Relaxed structures from a DFT study of Rh (Fm-3m); in biaxial tension in (110)

They can include metastable forms, forms that only their symmetry keeps from distorting, and reference structures, such as a clean host or a free molecule. Many lattices were held, and may come from another functional.

The crystal (Rh), relaxed in r2SCAN with its biaxial tensile strain held at 0.8% and its other strains free:
{"group": "Immm", "cell": {"a": 2.675, "b": 2.709, "c": 3.831}, "sites": [["Rh", "2a", 0, 0, 0]]}

The crystal (Rh), relaxed in r2SCAN with its biaxial tensile strain held at 2% and its other strains free:
{"group": "Immm", "cell": {"a": 2.658, "b": 2.741, "c": 3.876}, "sites": [["Rh", "2a", 0, 0, 0]]}

The crystal (Rh), relaxed in r2SCAN with its biaxial tensile strain held at 4% and its other strains free:
{"group": "Immm", "cell": {"a": 2.632, "b": 2.795, "c": 3.952}, "sites": [["Rh", "2a", 0, 0, 0]]}

The crystal (Rh), relaxed in r2SCAN with its biaxial tensile strain held at 6% and its other strains free:
{"group": "Immm", "cell": {"a": 2.61, "b": 2.848, "c": 4.028}, "sites": [["Rh", "2a", 0, 0, 0]]}

The crystal (Rh), relaxed in r2SCAN with its biaxial tensile strain held at 8% and its other strains free:
{"group": "Immm", "cell": {"a": 2.59, "b": 2.902, "c": 4.104}, "sites": [["Rh", "2a", 0, 0, 0]]}

The crystal (Rh), relaxed in r2SCAN with its biaxial tensile strain held at 10% and its other strains free:
{"group": "Immm", "cell": {"a": 2.57, "b": 2.956, "c": 4.18}, "sites": [["Rh", "2a", 0, 0, 0]]}

The crystal (Rh), relaxed in r2SCAN with its biaxial tensile strain held at 12% and its other strains free:
{"group": "Immm", "cell": {"a": 2.549, "b": 3.01, "c": 4.256}, "sites": [["Rh", "2a", 0, 0, 0]]}

The crystal (Rh), relaxed in r2SCAN with its biaxial tensile strain held at 16% and its other strains free:
{"group": "Immm", "cell": {"a": 2.498, "b": 3.117, "c": 4.408}, "sites": [["Rh", "2a", 0, 0, 0]]}

The crystal (Rh), relaxed in r2SCAN with its biaxial tensile strain held at 18% and its other strains free:
{"group": "Immm", "cell": {"a": 2.466, "b": 3.171, "c": 4.484}, "sites": [["Rh", "2a", 0, 0, 0]]}

The crystal (Rh), relaxed in r2SCAN with its biaxial tensile strain held at 14% and its other strains free:
{"group": "Immm", "cell": {"a": 2.525, "b": 3.063, "c": 4.332}, "sites": [["Rh", "2a", 0, 0, 0]]}

The crystal (Rh), relaxed in PBEsol with its biaxial tensile strain held at 0.8% and its other strains free:
{"group": "Immm", "cell": {"a": 2.661, "b": 2.694, "c": 3.811}, "sites": [["Rh", "2a", 0, 0, 0]]}

The crystal (Rh), relaxed in PBEsol with its biaxial tensile strain held at 2% and its other strains free:
{"group": "Immm", "cell": {"a": 2.644, "b": 2.727, "c": 3.856}, "sites": [["Rh", "2a", 0, 0, 0]]}

The crystal (Rh), relaxed in PBEsol with its biaxial tensile strain held at 4% and its other strains free:
{"group": "Immm", "cell": {"a": 2.62, "b": 2.78, "c": 3.931}, "sites": [["Rh", "2a", 0, 0, 0]]}

The crystal (Rh), relaxed in PBEsol with its biaxial tensile strain held at 6% and its other strains free:
{"group": "Immm", "cell": {"a": 2.598, "b": 2.833, "c": 4.007}, "sites": [["Rh", "2a", 0, 0, 0]]}

The crystal (Rh), relaxed in PBEsol with its biaxial tensile strain held at 8% and its other strains free:
{"group": "Immm", "cell": {"a": 2.578, "b": 2.887, "c": 4.083}, "sites": [["Rh", "2a", 0, 0, 0]]}

The crystal (Rh), relaxed in PBEsol with its biaxial tensile strain held at 10% and its other strains free:
{"group": "Immm", "cell": {"a": 2.559, "b": 2.94, "c": 4.158}, "sites": [["Rh", "2a", 0, 0, 0]]}

The crystal (Rh), relaxed in PBEsol with its biaxial tensile strain held at 12% and its other strains free:
{"group": "Immm", "cell": {"a": 2.539, "b": 2.994, "c": 4.234}, "sites": [["Rh", "2a", 0, 0, 0]]}

The crystal (Rh), relaxed in PBEsol with its biaxial tensile strain held at 16% and its other strains free:
{"group": "Immm", "cell": {"a": 2.493, "b": 3.101, "c": 4.385}, "sites": [["Rh", "2a", 0, 0, 0]]}

The crystal (Rh), relaxed in PBEsol with its biaxial tensile strain held at 18% and its other strains free:
{"group": "Immm", "cell": {"a": 2.464, "b": 3.154, "c": 4.461}, "sites": [["Rh", "2a", 0, 0, 0]]}

The crystal (Rh), relaxed in PBEsol with its biaxial tensile strain held at 14% and its other strains free:
{"group": "Immm", "cell": {"a": 2.516, "b": 3.047, "c": 4.309}, "sites": [["Rh", "2a", 0, 0, 0]]}

The crystal (Rh), relaxed in RPBE with its biaxial tensile strain held at 0.8% and its other strains free:
{"group": "Immm", "cell": {"a": 2.713, "b": 2.747, "c": 3.884}, "sites": [["Rh", "2a", 0, 0, 0]]}

The crystal (Rh), relaxed in RPBE with its biaxial tensile strain held at 2% and its other strains free:
{"group": "Immm", "cell": {"a": 2.696, "b": 2.779, "c": 3.93}, "sites": [["Rh", "2a", 0, 0, 0]]}

The crystal (Rh), relaxed in RPBE with its biaxial tensile strain held at 4% and its other strains free:
{"group": "Immm", "cell": {"a": 2.672, "b": 2.834, "c": 4.008}, "sites": [["Rh", "2a", 0, 0, 0]]}

The crystal (Rh), relaxed in RPBE with its biaxial tensile strain held at 6% and its other strains free:
{"group": "Immm", "cell": {"a": 2.651, "b": 2.888, "c": 4.085}, "sites": [["Rh", "2a", 0, 0, 0]]}

The crystal (Rh), relaxed in RPBE with its biaxial tensile strain held at 8% and its other strains free:
{"group": "Immm", "cell": {"a": 2.632, "b": 2.943, "c": 4.162}, "sites": [["Rh", "2a", 0, 0, 0]]}

The crystal (Rh), relaxed in RPBE with its biaxial tensile strain held at 10% and its other strains free:
{"group": "Immm", "cell": {"a": 2.613, "b": 2.997, "c": 4.239}, "sites": [["Rh", "2a", 0, 0, 0]]}

The crystal (Rh), relaxed in RPBE with its biaxial tensile strain held at 12% and its other strains free:
{"group": "Immm", "cell": {"a": 2.594, "b": 3.052, "c": 4.316}, "sites": [["Rh", "2a", 0, 0, 0]]}

The crystal (Rh), relaxed in RPBE with its biaxial tensile strain held at 16% and its other strains free:
{"group": "Immm", "cell": {"a": 2.547, "b": 3.161, "c": 4.47}, "sites": [["Rh", "2a", 0, 0, 0]]}

The crystal (Rh), relaxed in RPBE with its biaxial tensile strain held at 18% and its other strains free:
{"group": "Immm", "cell": {"a": 2.519, "b": 3.215, "c": 4.547}, "sites": [["Rh", "2a", 0, 0, 0]]}

The crystal (Rh), relaxed in RPBE with its biaxial tensile strain held at 14% and its other strains free:
{"group": "Immm", "cell": {"a": 2.571, "b": 3.106, "c": 4.393}, "sites": [["Rh", "2a", 0, 0, 0]]}
